Relaxed surfaces of CsLa5Ni12Ge12 (P2/c)

Miller indices refer to the conventional cell with roughly a = 31.7 Å, b = 4.2 Å, c = 8.3 Å, beta = 91.5°. A slab's termination, or an adsorbate's site, needn't be the most stable one. Unless it was free, the lattice is the bulk crystal's, which may come from another functional.

A (110) slab (6 Cs, 72 Ge, 30 La and 72 Ni atoms), relaxed in r2SCAN with the first 66 atoms held:
180
Lattice="8.354 0 0 -0.9804 31.9091 0 0 0 28.8883" pbc="T T F"
Ni 1.481 27.874 12.308
Ni 5.892 2.926 12.41
La 1.598 15.401 12.353
La 5.775 15.399 12.366
Cs 3.197 31.355 12.359
Cs 7.374 31.355 12.359
Ge 3.774 3.873 12.641
Ni 3.562 17.859 12.574
Ge 1.491 18.972 12.742
Ni 7.739 17.83 12.795
Ge 5.668 18.948 12.923
Ge 1.568 21.647 13.1
Ni 1.715 2.818 13.22
Ge 7.951 3.793 13.245
Ge 3.884 6.692 13.215
Ni -0.497 22.784 13.203
Ni 1.814 7.788 13.347
Ge 5.745 21.623 13.277
Ge 8.061 6.663 13.427
Ni 3.68 22.748 13.474
Ni 5.991 7.756 13.586
La 1.433 25.144 13.634
Ni 7.39 27.694 13.626
La 5.61 25.138 13.676
Ge 5.238 28.589 13.719
La 3.758 10.218 13.786
La 7.935 10.217 13.797
Ni 1.546 12.678 13.993
Ni 5.723 12.645 14.241
Ge 7.828 13.782 14.188
Ge 3.651 13.762 14.341
Ni 3.213 27.598 14.349
Ge 6.313 1.76 14.394
Ni 4.161 2.648 14.539
Ge 3.723 16.484 14.547
Ge 1.061 28.486 14.494
Ni 1.65 17.601 14.647
Ge -0.454 16.463 14.701
Ni 5.827 17.568 14.896
La -0.561 20.029 15.091
La 3.616 20.028 15.102
Ge 2.136 1.657 15.17
La 1.764 5.107 15.212
Ni -0.016 2.552 15.262
La 5.941 5.102 15.255
Ni 1.383 22.49 15.302
Ni 3.694 7.497 15.414
Ni 5.56 22.458 15.541
Ge -0.687 23.582 15.461
Ge 1.628 8.622 15.611
Ge -0.577 26.453 15.644
Ni 7.871 7.461 15.685
Ge 3.49 23.554 15.673
Ni 5.658 27.427 15.668
Ge 5.805 8.599 15.788
Ge 1.706 11.298 15.965
Ge 5.883 11.274 16.146
Ni -0.366 12.416 16.094
Ge 3.6 26.373 16.247
Ni 3.811 12.386 16.314
La 1.598 14.847 16.522
La 5.775 14.845 16.535
Ni 1.481 27.32 16.478
Cs 3.197 30.8 16.529
Cs 7.374 30.8 16.529
Ni 5.892 2.372 16.58
Cs 3.824 0.096 8.155
La 5.829 16.283 8.39
Ni 5.789 3.935 8.527
Ge 3.666 4.803 8.532
Ge 1.571 19.526 8.606
Ge 5.744 19.52 8.612
Ge 8.011 4.245 8.865
Ni 3.67 18.552 8.898
Ge 1.548 22.264 8.913
Ge 3.756 7.401 9.008
Ni -0.519 18.575 8.966
Ge 5.702 22.275 8.97
Ge 7.938 7.469 9.125
Ni 1.812 3.664 9.237
Ge 5.143 28.704 9.345
Ni -0.55 23.194 9.397
La 5.661 25.511 9.371
La 1.529 25.568 9.419
Ni 1.678 8.347 9.499
Ni 3.615 23.197 9.509
Ni 7.284 27.932 9.544
Ni 5.831 8.296 9.618
La 3.774 10.802 9.665
La 7.899 10.835 9.673
Ge 3.745 14.235 9.894
Ge 7.885 14.302 9.87
Ge 1.048 28.675 10.028
Ge 6.303 2.423 10.154
Ni 1.635 13.301 10.193
Ni 5.826 13.254 10.235
Ni 3.203 27.989 10.206
Ni 4.131 3.329 10.343
Ge 3.646 16.869 10.464
Ni 1.618 18.11 10.471
Ge -0.459 16.963 10.606
Ni 5.746 18.087 10.625
La 5.92 5.716 10.927
La -0.582 20.619 10.865
La 3.655 20.593 10.87
Ge 2.156 2.271 11.008
La 1.669 5.746 10.959
Ni -0.022 3.129 11.072
Ni 1.432 23.075 11.145
Ni 3.715 8.138 11.277
Ni 5.648 23.062 11.272
Ge -0.626 24.261 11.42
Ni 7.913 8.095 11.459
Ge -0.563 26.9 11.526
Ni 5.624 27.851 11.485
Ge 1.641 9.267 11.564
Ge 3.54 24.154 11.581
Ge 5.822 9.215 11.694
Ge 1.67 11.783 11.887
Ni -0.393 12.966 11.865
Ge 5.849 11.836 12.022
Ni 3.734 12.965 11.995
Ge 3.587 26.9 12.119
Ge 3.785 3.348 16.763
Ni 3.641 17.281 16.894
Ge 1.525 18.41 16.866
Ni 7.768 17.28 17.023
Ge 5.704 18.463 17.001
Ge 1.552 21.031 17.194
Ge 3.832 6.092 17.306
Ge 5.734 20.979 17.324
Ni 1.749 2.398 17.402
Ge 7.936 3.344 17.367
Ni -0.537 22.153 17.432
Ge 7.997 5.984 17.469
Ni 1.724 7.183 17.616
Ni 3.66 22.108 17.61
Ni 5.939 7.17 17.744
Ni 7.397 27.118 17.819
La 5.71 24.498 17.927
Ge 5.217 27.97 17.882
La 7.955 9.626 18.024
La 3.718 9.652 18.019
La 1.451 24.537 17.966
Ni 1.627 12.158 18.263
Ge 7.833 13.282 18.282
Ni 5.755 12.135 18.417
Ge 3.728 13.376 18.424
Ni 3.244 26.909 18.541
Ni 4.166 2.262 18.677
Ni 5.738 16.944 18.695
Ni 1.548 16.992 18.653
Ge 1.082 27.831 18.73
Ge 6.317 1.557 18.864
Ge 7.843 15.945 19.018
Ge 3.629 16.011 18.995
La -0.525 19.415 19.216
La 3.6 19.446 19.224
Ni 0.081 2.285 19.338
Ni 1.543 21.952 19.27
Ni 3.757 7.049 19.379
Ni 5.697 21.898 19.39
Ge 2.225 1.549 19.541
La 1.708 4.736 19.516
La 5.841 4.668 19.466
Ni 7.922 7.049 19.493
Ni 5.559 26.579 19.656
Ge -0.564 22.779 19.767
Ge 1.67 7.97 19.919
Ni 7.892 11.67 19.922
Ge 3.618 22.845 19.879
Ge 5.824 7.979 19.975
Ni 3.703 11.693 19.99
Ge -0.639 25.989 20.03
Ge 1.629 10.726 20.276
Ge 5.802 10.72 20.282
Ge 3.7 25.437 20.35
Ni 1.581 26.322 20.363
La 1.544 13.963 20.498
Cs 7.017 30.04 20.777

A (102) slab (6 Cs, 72 Ge, 30 La and 72 Ni atoms), relaxed in r2SCAN with the first 68 atoms held:
180
Lattice="4.2061 0 0 0 64.0966 0 0 0 28.7477" pbc="T T F"
Ge 3.902 5.778 11.998
Ge 0.304 37.826 11.998
Cs 0 1.344 12.313
La 2.097 17.369 12.313
Cs 0 33.393 12.313
La 2.11 49.417 12.313
Ge 3.902 28.959 12.627
Ge 0.304 61.008 12.627
Ge 2.012 13.807 12.784
Ni 4.081 14.926 12.764
Ge 2.194 45.855 12.784
Ni 0.125 46.975 12.764
Ni 1.738 29.974 12.854
Ni 2.468 62.022 12.854
Ni 1.966 25.04 13.185
Ge 4.099 26.145 13.197
Ni 2.24 57.088 13.185
Ge 0.107 58.193 13.197
Ni 4.086 10.015 13.293
Ge 2.014 11.156 13.295
Ni 0.12 42.063 13.293
Ge 2.193 43.204 13.295
La 4.2 22.6 13.647
La 0.006 54.649 13.647
La 2.082 7.643 13.73
La 2.124 39.691 13.73
Ge 2.494 4.202 13.915
Ge 1.712 36.25 13.915
Ge 0.078 19.044 14.119
Ni 2.214 20.159 14.1
Ge 4.129 51.092 14.119
Ni 1.992 52.207 14.1
Ni 0.408 5.152 14.186
Ni 3.798 37.201 14.186
Ni 1.992 15.251 14.648
Ge 4.129 16.365 14.629
Ni 3.798 30.257 14.562
Ni 2.214 47.299 14.648
Ge 0.078 48.414 14.629
Ni 0.408 62.305 14.562
Ge 1.712 31.207 14.833
Ge 2.494 63.256 14.833
La 2.124 27.766 15.017
La 2.082 59.815 15.017
La 0.006 12.809 15.1
La 4.2 44.857 15.1
Ge 2.193 24.254 15.453
Ni 0.12 25.395 15.454
Ge 2.014 56.302 15.453
Ni 4.086 57.443 15.454
Ge 0.107 9.264 15.55
Ni 2.24 10.369 15.563
Ge 4.099 41.312 15.55
Ni 1.966 42.417 15.563
Ni 2.468 5.436 15.894
Ni 1.738 37.484 15.894
Ni 0.125 20.483 15.984
Ge 2.194 21.602 15.963
Ni 4.081 52.531 15.984
Ge 2.012 53.65 15.963
Ge 0.304 6.45 16.121
Ge 3.902 38.498 16.121
Cs 0 2.017 16.435
La 2.11 18.041 16.435
Cs 0 34.065 16.435
La 2.097 50.089 16.435
Ge 0.304 29.632 16.75
Ge 3.902 61.68 16.75
Cs 3.81 0.646 8.267
La 2.106 48.514 8.34
Ge 0.269 28.077 8.492
Ge 3.948 60.284 8.502
Ge 2.095 45.26 8.564
Ge 2.115 13.134 8.687
Ge 0.153 25.303 8.902
Ni 2.397 28.919 8.93
Ni 4.192 46.261 8.852
Ge 4.072 57.41 8.931
Ni 1.821 61.136 8.928
Ni 0.017 14.038 9.003
Ge 2.116 42.506 9.031
Ge 2.093 10.354 9.054
Ni 2.26 24.422 9.384
Ni 1.966 56.536 9.411
Ni 4.194 9.458 9.526
Ge 2.475 36.046 9.542
La 2.09 39.211 9.529
Ni 0.014 41.596 9.538
Ge 1.732 3.768 9.6
La 2.077 7.013 9.587
La 0.008 21.93 9.554
La 4.193 53.967 9.586
Ge 0.022 50.491 9.692
Ge 4.173 18.502 9.925
Ni 0.362 36.72 10.035
Ni 3.845 4.555 10.074
Ni 2.13 51.439 10.137
Ni 2.066 19.46 10.178
Ni 0.367 29.459 10.411
Ni 3.852 61.638 10.431
Ni 2.131 14.627 10.534
Ge 0.018 15.756 10.521
Ni 2.05 46.67 10.502
Ge 4.171 47.821 10.57
Ge 2.467 30.404 10.678
Ge 1.756 62.594 10.7
La 2.174 26.979 10.79
La 2.04 59.102 10.77
La 4.182 12.085 10.893
La 0.027 44.208 10.898
Ni 0.029 24.645 11.243
Ni 4.172 56.702 11.231
Ni 2.129 41.749 11.319
Ni 2.065 9.641 11.353
Ge 2.119 23.496 11.444
Ge 2.081 55.543 11.447
Ge 4.166 8.466 11.556
Ge 0.031 40.539 11.555
Ni 1.753 4.812 11.713
Ni 2.447 36.901 11.715
Ni 0.048 51.842 11.734
Ni 4.135 19.855 11.855
Ge 2.051 20.963 11.897
Ge 2.137 52.966 11.869
Ge 2.154 14.437 16.849
Ni 0.071 15.548 16.891
Ge 2.067 46.548 16.881
Ni 2.448 30.561 17.029
Ni 4.156 47.673 17.013
Ni 1.754 62.638 17.039
Ge 0.037 26.936 17.185
Ge 4.169 58.973 17.199
Ge 2.087 11.895 17.314
Ge 2.124 43.98 17.292
Ni 2.137 25.748 17.4
Ni 2.069 57.781 17.423
Ni 4.178 10.738 17.511
Ni 0.034 42.829 17.51
La 0.023 23.298 17.852
La 4.177 55.319 17.859
Ge 1.76 4.859 18.048
La 2.044 8.357 17.975
La 2.179 40.479 17.962
Ge 2.471 37.057 18.07
Ge 4.186 19.644 18.227
Ni 2.073 20.77 18.215
Ge 0.034 51.689 18.178
Ni 2.155 52.842 18.242
Ni 3.857 5.817 18.315
Ni 0.371 38.002 18.338
Ni 2.137 15.941 18.567
Ni 2.074 48.076 18.612
Ni 0.357 30.751 18.707
Ni 3.843 62.889 18.679
Ge 0.03 16.9 18.82
Ge 4.182 49.024 19.056
La 4.201 13.47 19.181
Ni 0.009 25.914 19.207
La 2.102 28.285 19.224
Ge 2.47 31.443 19.189
La 0.014 45.552 19.173
Ni 4.189 57.945 19.222
La 2.088 60.408 19.156
Ge 1.729 63.661 19.162
Ni 1.973 10.916 19.352
Ni 2.267 43.042 19.351
Ge 2.11 25.002 19.688
Ge 2.087 57.055 19.717
Ni 1.825 6.32 19.816
Ge 4.079 10.035 19.821
Ni 4.187 21.356 19.751
Ni 2.401 38.541 19.82
Ge 0.161 42.169 19.84
Ni 0.012 53.249 19.894
Ge 2.089 22.258 20.068
Ge 3.952 7.171 20.244
Ge 2.109 54.252 20.175
Ge 0.273 39.387 20.256
La 2.099 50.998 20.41
Cs 3.808 2.703 20.476

A (110) slab (6 Cs, 72 Ge, 30 La and 72 Ni atoms), relaxed in r2SCAN with the first 87 atoms held:
180
Lattice="8.354 0 0 -0.9804 31.9091 0 0 0 30.972" pbc="T T F"
Ni 3.562 17.305 12.523
Ge 3.774 3.319 12.59
Ni 7.739 17.276 12.744
Ge 1.491 18.417 12.691
Ge 5.668 18.393 12.872
Ge 1.568 21.093 13.049
Ni 1.715 2.264 13.169
Ge 7.951 3.238 13.194
Ge 3.884 6.137 13.164
Ge 5.745 21.069 13.226
Ni -0.497 22.23 13.153
Ni 1.814 7.233 13.296
Ge 8.061 6.109 13.376
Ni 3.68 22.194 13.424
Ni 5.991 7.201 13.535
La 1.433 24.59 13.583
La 5.61 24.584 13.625
Ni 7.39 27.14 13.575
La 3.758 9.664 13.735
La 7.935 9.662 13.747
Ge 5.238 28.034 13.668
Ni 1.546 12.124 13.942
Ge 7.828 13.228 14.137
Ni 5.723 12.091 14.19
Ge 6.313 1.205 14.343
Ge 3.651 13.207 14.29
Ni 3.213 27.043 14.298
Ge 1.061 27.931 14.443
Ni 4.161 2.093 14.488
Ge 3.723 15.929 14.496
Ge -0.454 15.909 14.65
Ni 1.65 17.046 14.596
Ni 5.827 17.013 14.845
La -0.561 19.475 15.04
Ge 2.136 1.102 15.119
La 3.616 19.473 15.051
Ni -0.016 1.997 15.211
La 5.941 4.547 15.204
La 1.764 4.553 15.161
Ni 1.383 21.935 15.251
Ni 3.694 6.943 15.363
Ge -0.687 23.028 15.41
Ni 5.56 21.904 15.49
Ni 7.871 6.907 15.634
Ge 1.628 8.068 15.56
Ge 3.49 23 15.622
Ge -0.577 25.898 15.593
Ni 5.658 26.873 15.617
Ge 5.805 8.044 15.738
Ge 1.706 10.744 15.914
Ni 7.988 11.861 16.043
Ge 5.883 10.72 16.095
Ge 3.6 25.818 16.196
Ni 3.811 11.832 16.263
Ni 1.481 26.765 16.427
Ni 5.892 1.817 16.529
La 1.598 14.292 16.471
La 5.775 14.29 16.484
Cs 3.197 30.246 16.478
Cs 7.374 30.246 16.478
Ni 3.562 16.751 16.693
Ge 3.774 2.764 16.76
Ni 7.739 16.721 16.913
Ge 1.491 17.863 16.861
Ge 5.668 17.839 17.042
Ge 1.568 20.538 17.218
Ni 1.715 1.71 17.338
Ge 3.884 5.583 17.334
Ni -0.497 21.676 17.322
Ge 7.951 2.684 17.363
Ge 5.745 20.515 17.396
Ge 8.061 5.554 17.546
Ni 1.814 6.679 17.466
Ni 3.68 21.639 17.593
Ni 5.991 6.647 17.704
Ni 7.39 26.585 17.745
La 1.433 24.035 17.752
La 5.61 24.03 17.794
Ge 5.238 27.48 17.837
La 3.758 9.109 17.905
La 7.935 9.108 17.916
Ni 1.546 11.569 18.111
Ge 7.828 12.673 18.306
Ni 5.723 11.536 18.359
Ge 6.313 0.651 18.513
Ge 3.651 12.653 18.46
Ni 3.213 26.489 18.468
Ni 5.795 3.499 8.465
Ge 3.649 4.314 8.485
Ge 8.019 3.804 8.817
Ge 3.756 6.873 8.937
Ge 7.946 6.895 9.075
Ni 1.802 3.171 9.176
Ni 1.676 7.814 9.434
Ni 5.839 7.752 9.563
La 3.765 10.221 9.578
La 7.904 10.234 9.589
Ge 3.723 13.606 9.945
Ge 7.868 13.646 9.901
Ge 6.304 1.947 10.056
Ni 1.615 12.673 10.099
Ni 5.809 12.639 10.205
Ni 4.134 2.83 10.28
Ge 3.715 16.571 10.257
Ge -0.499 16.702 10.352
Ni 1.636 17.516 10.633
Ni 5.751 17.495 10.814
Ge 2.16 1.778 10.944
La 1.675 5.216 10.931
La 5.913 5.187 10.888
La 3.634 20.022 10.898
La -0.57 20.069 10.889
Ni -0.03 2.617 11.006
Ni 3.709 7.579 11.222
Ge -0.63 23.574 11.179
Ni 1.454 22.541 11.335
Ge 3.557 23.492 11.344
Ni 7.908 7.536 11.411
Ge 1.637 8.705 11.513
Ni 5.664 22.554 11.535
Ge -0.526 26.181 11.453
Ge 5.816 8.652 11.647
Ni 5.698 26.997 11.691
Ge 1.678 11.211 11.832
Ni 7.96 12.376 11.888
Ge 3.501 26.46 11.88
Cs 7.346 30.766 11.947
Ge 5.851 11.238 11.988
Ni 3.748 12.386 12.031
Cs 3.171 30.722 11.959
La 1.594 14.87 12.119
La 5.783 14.854 12.176
Ni 5.915 2.421 12.322
Ni 1.367 27.05 12.379
Ni 4.173 1.499 18.568
Ge 3.684 15.308 18.595
Ge 7.871 15.236 18.702
Ge 1.056 27.357 18.655
Ni 1.586 16.441 18.832
Ni 5.794 16.383 18.99
Ni 0.039 1.422 19.216
La 5.878 3.953 19.312
La 1.757 4.066 19.346
La -0.545 18.833 19.294
La 3.594 18.863 19.303
Ni 3.774 6.517 19.377
Ge 2.225 0.807 19.466
Ni 1.451 21.352 19.528
Ge -0.651 22.502 19.519
Ni 7.897 6.506 19.575
Ni 5.595 21.337 19.665
Ge 3.533 22.555 19.706
Ge -0.617 25.299 19.703
Ge 1.673 7.365 19.84
Ni 5.597 26.249 19.834
Ge 5.815 7.462 19.945
Ni 7.897 11.206 20.012
Ge 1.651 10.309 20.227
Ni 3.77 11.207 20.179
Ge 5.845 10.177 20.314
Ge 3.563 25.109 20.275
La 1.587 13.72 20.613
La 5.763 13.721 20.625
Ni 1.416 26.03 20.585
Ni 3.645 16.266 20.659
Ni 7.794 16.212 20.757
Cs 3.21 29.451 20.905
Cs 7.328 29.473 20.883
Ge 1.541 17.082 21.168
Ge 5.714 17.157 21.232
Ni -0.582 21.007 21.256
Ni 3.609 20.975 21.37
Ge 1.506 19.986 21.534
Ge 5.706 19.942 21.59
Ni 7.332 25.758 21.846
La 1.472 23.184 22.035
La 5.688 23.247 21.994
Ge 5.179 26.375 22.229
Ni 3.056 25.547 22.471
Ge 0.914 26.229 22.863

A (10-2) slab (6 Cs, 72 Ge, 30 La and 72 Ni atoms), relaxed in r2SCAN with the first 64 atoms held:
180
Lattice="4.2061 0 0 0 63.5835 0 0 0 28.6451" pbc="T T F"
Ge 4.129 13.906 12.143
Ge 0.078 45.698 12.143
Ge 0.078 16.625 12.346
Ge 4.129 48.417 12.346
Ge 1.712 1.924 12.455
Ge 2.494 33.716 12.455
Ni 2.214 17.707 12.616
Ni 1.992 49.499 12.616
La 4.2 20.182 12.813
La 0.006 51.974 12.813
Ni 3.798 2.772 12.964
Ni 1.966 22.659 12.999
Ni 0.408 34.564 12.964
Ni 2.24 54.45 12.999
La 2.124 5.295 13.17
La 2.082 37.087 13.17
Ge 4.099 23.723 13.297
Ge 0.107 55.514 13.297
Ni 0.12 7.699 13.362
Ni 4.086 39.491 13.362
Ge 3.902 26.589 13.476
Ge 0.304 58.38 13.476
Ge 2.193 8.801 13.66
Ge 2.014 40.592 13.66
Ge 2.194 11.494 13.854
Ge 2.012 43.286 13.854
Ni 1.738 27.509 13.959
Ni 2.468 59.301 13.959
Ni 0.125 12.58 14.125
Ni 4.081 44.372 14.125
La 2.11 15.056 14.323
Cs 0 30.952 14.323
La 2.097 46.848 14.323
Cs 0 62.743 14.323
Ni 0.125 17.532 14.52
Ni 4.081 49.323 14.52
Ni 1.738 2.602 14.687
Ni 2.468 34.394 14.687
Ge 2.194 18.618 14.791
Ge 2.012 50.409 14.791
Ge 2.193 21.311 14.985
Ge 2.014 53.103 14.985
Ge 3.902 3.523 15.169
Ge 0.304 35.315 15.169
Ge 4.099 6.389 15.348
Ni 0.12 22.413 15.283
Ge 0.107 38.181 15.348
Ni 4.086 54.204 15.283
La 2.124 24.816 15.476
La 2.082 56.608 15.476
Ni 1.966 7.453 15.646
Ni 2.24 39.245 15.646
Ni 3.798 27.34 15.681
Ni 0.408 59.132 15.681
La 4.2 9.929 15.832
La 0.006 41.721 15.832
Ni 2.214 12.405 16.029
Ni 1.992 44.196 16.029
Ge 1.712 28.188 16.19
Ge 2.494 59.979 16.19
Ge 0.078 13.486 16.299
Ge 4.129 45.278 16.299
Ge 4.129 16.205 16.502
Ge 0.078 47.997 16.502
Ge 2.427 2.875 8.214
Ge 4.132 17.308 8.16
Ge 1.779 34.667 8.214
Ge 0.074 49.1 8.16
Ni 2.028 18.121 8.65
La 0.003 20.673 8.689
Ni 2.178 49.913 8.65
La 4.203 52.465 8.689
Ni 0.313 3.432 8.871
Ni 3.893 35.224 8.871
La 2.068 5.941 8.974
Ge 0.123 24.097 8.972
La 2.139 37.733 8.974
Ge 4.084 55.889 8.972
Ni 2.228 23.109 9.194
Ni 1.978 54.901 9.194
Ge 0.245 26.916 9.286
Ge 3.961 58.708 9.286
Ge 2.083 9.228 9.358
Ge 2.123 41.02 9.358
Ni 4.186 8.217 9.605
Ge 2.061 12.004 9.596
Ni 0.02 40.009 9.605
Ge 2.145 43.796 9.596
Cs 0.071 31.475 9.82
Cs 4.135 63.266 9.82
Ni 2.373 27.629 9.923
Ni 1.833 59.42 9.923
La 2.081 15.467 9.992
La 2.125 47.259 9.992
Ni 4.157 12.854 10.114
Ni 0.049 44.645 10.114
Ni 4.108 17.987 10.402
Ni 0.098 49.779 10.402
Ni 2.401 3.167 10.527
Ni 1.805 34.959 10.527
Ge 2.032 19.072 10.707
Ge 2.174 50.864 10.707
Ge 2.12 21.642 10.917
Ge 2.086 53.434 10.917
Ni 0.029 22.81 11.023
Ni 4.177 54.601 11.023
Ge 0.252 4.018 11.061
Ge 3.954 35.81 11.061
La 2.154 25.219 11.205
La 2.052 57.01 11.205
Ge 0.014 6.694 11.293
Ge 4.192 38.485 11.293
Ni 2.115 7.907 11.373
Ni 2.091 39.699 11.373
Ni 0.334 27.752 11.496
Ni 3.872 59.543 11.496
La 0.01 10.387 11.594
La 4.196 42.178 11.594
Ni 2.014 12.849 11.819
Ni 2.192 44.641 11.819
Ge 2.43 28.597 12.002
Ge 1.776 60.388 12.002
Ge 2.43 1.515 16.643
Ge 1.776 33.307 16.643
Ni 2.014 17.263 16.826
Ni 2.192 49.054 16.826
Ni 0.334 2.36 17.149
La 0.01 19.725 17.051
Ni 3.872 34.152 17.149
La 4.196 51.517 17.051
Ni 2.115 22.204 17.272
Ni 2.091 53.996 17.272
La 2.154 4.893 17.44
Ge 0.014 23.418 17.353
La 2.052 36.685 17.44
Ge 4.192 55.21 17.353
Ni 0.029 7.302 17.622
Ge 0.252 26.094 17.584
Ni 4.177 39.094 17.622
Ge 3.954 57.885 17.584
Ge 2.12 8.469 17.728
Ge 2.086 40.261 17.728
Ge 2.032 11.04 17.938
Ge 2.174 42.832 17.938
Ni 2.401 26.944 18.118
Ni 1.805 58.736 18.118
Ni 4.108 12.125 18.243
Ni 0.098 43.916 18.243
Ni 4.157 17.258 18.531
Ni 0.049 49.05 18.531
Ni 2.373 2.483 18.722
La 2.081 14.645 18.653
Ni 1.833 34.275 18.722
La 2.125 46.436 18.653
Cs 4.135 30.429 18.825
Cs 0.071 62.221 18.825
Ge 2.061 18.108 19.05
Ni 4.186 21.895 19.04
Ge 2.145 49.899 19.05
Ni 0.02 53.686 19.04
Ge 2.083 20.884 19.287
Ge 2.123 52.675 19.287
Ge 0.245 3.196 19.359
Ge 3.961 34.987 19.359
Ni 2.228 7.003 19.451
Ni 1.978 38.795 19.451
Ge 0.123 6.015 19.673
La 2.068 24.171 19.671
Ge 4.084 37.806 19.673
La 2.139 55.963 19.671
Ni 0.313 26.68 19.774
Ni 3.893 58.472 19.774
La 0.003 9.439 19.956
Ni 2.028 11.991 19.995
La 4.203 41.23 19.956
Ni 2.178 43.783 19.995
Ge 2.427 27.236 20.431
Ge 1.779 59.028 20.431
Ge 4.132 12.804 20.485
Ge 0.074 44.595 20.485

A (010) slab (6 Cs, 72 Ge, 30 La and 72 Ni atoms), relaxed in r2SCAN with the first 64 atoms held:
180
Lattice="8.354 0 0 -0.9804 31.6306 0 0 0 28.9984" pbc="T T F"
Ge 6.313 2.562 12.396
Ni 4.161 3.462 12.423
Ni 7.39 28.169 12.423
Ge 5.238 29.068 12.396
Ni 3.694 8.384 12.651
Ge 1.628 9.525 12.698
Ge 1.706 12.224 12.696
Ni -0.366 13.349 12.676
Ni 3.562 18.281 12.676
Ge 1.491 19.406 12.696
Ge 1.568 22.105 12.698
Ni -0.497 23.246 12.651
La 1.764 5.988 12.766
La 5.941 5.988 12.809
La 1.598 15.815 12.781
La 5.775 15.815 12.794
La 1.433 25.642 12.766
La 5.61 25.642 12.809
Ni 7.871 8.384 12.924
Ge 5.805 9.525 12.877
Ge 5.883 12.224 12.878
Ni 3.811 13.349 12.898
Ni 7.739 18.281 12.898
Ge 5.668 19.406 12.878
Ge 5.745 22.105 12.877
Ni 3.68 23.246 12.924
Ge 2.136 2.562 13.178
Ni -0.016 3.462 13.152
Ni 3.213 28.169 13.152
Ge 1.061 29.068 13.178
Ni 5.892 3.457 14.482
Ni 5.658 28.174 14.482
Ge 3.774 4.426 14.586
Ge -0.577 27.205 14.586
Ge 3.884 7.296 14.783
Ni 1.814 8.399 14.77
Ni 1.546 13.332 14.765
Ge 7.828 14.453 14.813
Ge 3.723 17.178 14.813
Ni 1.65 18.298 14.765
Ni 1.383 23.231 14.77
Ge -0.687 24.335 14.783
Cs 0 0 14.89
Cs 4.177 0 14.89
La 3.758 10.867 14.885
La 7.935 10.867 14.896
La -0.561 20.764 14.885
La 3.616 20.764 14.896
Ge 8.061 7.296 14.997
Ni 5.991 8.399 15.011
Ni 5.723 13.332 15.015
Ge 3.651 14.453 14.968
Ge -0.454 17.178 14.968
Ni 5.827 18.298 15.015
Ni 5.56 23.231 15.011
Ge 3.49 24.335 14.997
Ge 7.951 4.426 15.195
Ge 3.6 27.205 15.195
Ni 1.715 3.457 15.299
Ni 1.481 28.174 15.299
Ge 6.313 2.562 16.602
Ni 4.161 3.462 16.629
Ni 7.39 28.169 16.629
Ge 5.238 29.068 16.602
Ge 5.077 28.48 8.047
Ni 7.22 27.755 8.333
La 1.764 6.305 8.385
Ge 1.552 19.296 8.448
La 5.649 25.364 8.45
Ni 4.165 3.943 8.454
La 6.042 6.083 8.521
Ge 5.879 9.421 8.53
Ge 1.673 9.578 8.48
Ge 1.651 12.338 8.453
Ge 5.828 12.438 8.5
Ge 5.727 19.226 8.501
Ge 1.533 22.095 8.463
Ge 5.687 22.13 8.524
La 1.508 25.414 8.49
Ge 2.008 3.176 8.648
La 1.601 15.808 8.607
La 5.777 15.829 8.615
Ge 0.988 28.541 8.681
Ni -0.064 4.102 8.834
Ni 3.76 8.537 8.805
Ni 7.926 13.347 8.797
Ni 3.632 18.298 8.803
Ni -0.565 23.09 8.82
Ni 7.981 8.519 8.944
Ni 3.721 13.299 8.893
Ni -0.522 18.346 8.895
Ni 3.598 23.109 8.936
Ni 3.14 27.889 8.985
Cs 8.266 0.005 10.047
Cs 4.079 0.019 10.204
Ni 5.869 3.73 10.307
Ni 5.59 28.011 10.288
Ge 3.748 4.654 10.527
Ge -0.62 27.042 10.451
Ni 1.777 8.411 10.556
La 3.788 10.888 10.576
La 7.906 10.924 10.584
Ni 1.565 13.393 10.578
Ni 1.63 18.238 10.57
La -0.578 20.731 10.594
La 3.636 20.703 10.6
Ni 1.422 23.226 10.556
Ge 3.855 7.219 10.678
Ni 5.954 8.394 10.718
Ni 5.788 13.357 10.74
Ge 7.847 14.575 10.711
Ge 3.701 17.057 10.712
Ni 5.759 18.279 10.732
Ni 5.628 23.22 10.695
Ge -0.644 24.437 10.678
Ge 3.684 14.48 10.83
Ge -0.488 17.153 10.831
Ge 8.052 7.257 10.862
Ge 3.528 24.363 10.856
Ge 7.971 4.385 11.01
Ge 3.559 27.164 11.047
Ni 1.415 28.115 11.035
Ni 1.768 3.511 11.055
Ge 1.634 9.583 16.829
Ge 1.676 12.199 16.834
Ge 1.523 19.438 16.836
Ge 1.55 22.053 16.837
Ni 3.723 8.437 16.907
Ni 7.926 13.337 16.942
Ni 3.626 18.295 16.943
Ni -0.541 23.197 16.928
Ge 5.809 9.618 16.975
Ge 5.851 12.151 16.986
Ge 5.696 19.484 16.988
Ge 5.733 22.014 16.977
La 1.771 5.994 17.126
La 5.858 6.03 17.113
Ni 7.881 8.458 17.111
Ni 3.78 13.322 17.089
La 1.595 15.82 17.117
Ni 7.771 18.324 17.088
Ni 3.659 23.172 17.108
La 1.459 25.63 17.108
La 5.684 25.581 17.074
La 5.777 15.821 17.171
Ge 2.113 2.54 17.407
Ni -0.06 3.541 17.376
Ni 3.256 28.1 17.386
Ge 1.074 29.004 17.444
Ni 5.573 27.877 18.529
Ni 5.977 3.606 18.617
Ni 1.682 8.421 18.772
Ni 1.629 13.37 18.779
Ni 1.568 18.273 18.783
Ni 1.527 23.262 18.761
Ni 5.872 8.468 18.922
Ni 5.777 13.389 18.89
Ni 5.766 18.257 18.896
Ni 5.69 23.221 18.893
Ge 3.762 4.16 18.965
Ge -0.652 27.172 18.976
La 3.726 10.925 19.08
La 7.942 10.862 19.083
La -0.531 20.765 19.066
La 3.604 20.781 19.076
Ge -0.578 24.187 19.131
Cs 4.413 0.189 19.157
Ge 3.78 7.565 19.153
Ge 3.681 14.347 19.217
Ge 7.892 14.267 19.17
Ge -0.489 17.317 19.224
Ge 3.655 17.366 19.173
Ge 3.606 24.223 19.247
Ni 1.528 3.644 19.339
Ge 7.962 7.51 19.292
Ni 1.552 27.708 19.252
Ge 7.893 4.953 19.367
Ge 3.694 26.883 19.378
Ge 7.824 2.528 19.657
Cs -0.944 30.474 20.201
